Relaxed structures from a DFT study of interstitial C next to interstitial C in SiC (P63mc); 4H polytype

They can include metastable forms, forms that only their symmetry keeps from distorting, and reference structures, such as a clean host or a free molecule. Many lattices were held, and may come from another functional. Learned potentials proposed many of the starting structures, and made any amorphous part.

A supercell with the defect (82 C and 80 Si atoms, charge +1, net moment 1 μB), relaxed in HSE06:
162
Lattice="-6.1558 10.6622 0 7.6948 -2.6655 -10.0772 -12.3116 -5.3311 0" pbc="T T T"
Si 0.006 -5.328 -10.07
Si 1.54 -2.657 -10.066
Si -4.614 2.665 -10.073
Si -1.534 2.658 -10.067
Si -3.079 5.329 -10.073
C 0.338 0.194 -8.257
C -3.1 -5.41 -8.201
C -6.122 -5.339 -8.198
C -1.644 -2.842 -8.239
C -4.635 -2.68 -8.177
C 4.617 -2.667 -8.189
C -7.679 -2.648 -8.196
C 1.531 -2.638 -8.173
C -9.24 0.036 -8.204
C -6.236 0.016 -8.205
C -3.286 -0.004 -8.242
C 3.194 0.03 -8.204
C -10.786 2.64 -8.197
C -1.525 2.641 -8.173
C -7.69 2.674 -8.19
C -4.611 2.66 -8.18
C 1.618 2.752 -8.204
C -6.154 5.343 -8.179
C -3.081 5.329 -8.186
C -0.01 5.324 -8.192
Si -4.624 -6.267 -7.559
Si -6.169 -3.57 -7.556
Si -2.163 -1.247 -7.576
Si -7.738 -0.874 -7.561
Si 1.721 -0.867 -7.558
Si 4.677 -0.892 -7.562
Si -9.23 1.792 -7.56
Si -6.166 1.782 -7.556
Si 3.117 1.803 -7.56
Si 0.105 1.924 -7.558
Si -7.69 4.436 -7.555
Si -4.62 4.441 -7.557
Si -1.548 4.437 -7.556
Si 1.558 4.499 -7.563
Si -3.081 7.105 -7.556
Si -0.01 7.093 -7.56
Si -3.162 -3.694 -7.547
Si -0.022 -3.539 -7.548
Si -4.78 -0.895 -7.548
Si -3.081 1.748 -7.549
C -0.627 -0.365 -7.432
C -0.879 -0.512 -6.144
C -7.641 -6.229 -5.668
C -3.167 -3.674 -5.652
C -6.178 -3.574 -5.664
C -9.209 -3.535 -5.663
C -2.065 -1.194 -5.721
C -7.741 -0.881 -5.662
C -4.763 -0.909 -5.652
C 1.698 -0.863 -5.665
C -10.76 -0.834 -5.666
C -3.069 1.734 -5.657
C -12.323 1.761 -5.664
C -9.228 1.794 -5.66
C -6.162 1.777 -5.657
C 0.097 1.902 -5.666
C -10.783 4.396 -5.662
C -7.693 4.443 -5.657
C -4.619 4.441 -5.663
C -1.549 4.432 -5.665
C -6.185 7.14 -5.657
C -3.086 7.107 -5.666
Si -9.124 -5.307 -5.028
Si -6.132 -5.344 -5.036
Si -1.648 -2.82 -4.992
Si -7.687 -2.652 -5.036
Si -4.662 -2.695 -5.031
Si -10.704 -2.581 -5.03
Si -9.239 0.031 -5.031
Si -6.233 0.009 -5.019
Si -3.266 -0.019 -4.992
Si 0.328 0.19 -4.987
Si -10.784 2.643 -5.035
Si -7.691 2.674 -5.031
Si -4.615 2.662 -5.042
Si -1.523 2.658 -5.041
Si -9.262 5.257 -5.019
Si -6.155 5.338 -5.043
Si -3.079 5.331 -5.044
Si -0.011 5.328 -5.042
Si -4.611 8.016 -5.043
Si -1.538 7.991 -5.044
C -12.316 -0.005 -3.154
C 0.018 0.009 -3.168
C -13.853 2.665 -3.158
C -4.606 2.665 -3.156
C -1.53 2.662 -3.159
C -6.15 5.341 -3.156
C -3.074 5.333 -3.158
C -4.613 8.007 -3.162
C -9.206 -5.318 -3.145
C -10.753 -2.653 -3.147
C -7.684 -2.66 -3.148
C -4.625 -2.673 -3.142
C -9.233 0.008 -3.138
C -6.172 0.008 -3.129
C -3.104 -0.006 -3.129
C -10.776 2.658 -3.142
C -7.688 2.671 -3.135
C -12.302 5.332 -3.148
C -9.236 5.309 -3.129
C -7.712 7.974 -3.13
Si -10.74 -4.428 -2.508
Si -7.673 -4.432 -2.509
Si -12.303 -1.776 -2.523
Si -9.218 -1.773 -2.518
Si -6.156 -1.771 -2.507
Si -3.091 -1.787 -2.507
Si -13.849 0.89 -2.526
Si -10.781 0.883 -2.523
Si -7.7 0.898 -2.499
Si -4.631 0.898 -2.501
Si -1.544 0.89 -2.54
Si -9.235 3.541 -2.502
Si -15.383 3.563 -2.529
Si -12.317 3.556 -2.529
Si -6.135 3.567 -2.534
Si -3.066 3.559 -2.53
Si -10.768 6.212 -2.507
Si -7.694 6.199 -2.501
Si -4.607 6.228 -2.532
Si -6.157 8.876 -2.543
C -10.769 -4.451 -0.627
C -12.302 -1.781 -0.628
C -9.227 -1.794 -0.635
C -6.152 -1.769 -0.611
C -13.844 0.894 -0.628
C -10.783 0.88 -0.629
C -7.702 0.897 -0.587
C -4.617 0.898 -0.61
C -1.536 0.883 -0.64
C -9.232 3.539 -0.589
C -15.392 3.566 -0.639
C -12.328 3.563 -0.642
C -6.111 3.58 -0.65
C -3.051 3.564 -0.638
C -13.839 6.227 -0.615
C -10.765 6.216 -0.611
C -7.689 6.21 -0.612
C -4.597 6.238 -0.64
C -9.237 8.882 -0.618
C -6.162 8.884 -0.646
Si -13.837 -2.671 -0.012
Si -10.772 -2.681 -0.01
Si -15.379 0.008 -0.01
Si -12.319 -0.007 -0.003
Si -9.255 -0.029 -0.031
Si -3.077 -0.002 -0.003
Si -13.867 2.672 -0.016
Si -10.812 2.658 -0.034
Si -7.637 2.698 -0.043
Si -4.579 2.68 -0.013
Si -15.381 5.334 -0.003
Si -6.125 5.355 -0.013
Si -7.698 7.993 -0.005
Si -4.617 8.011 -0.017
Si -6.16 10.652 -0.011
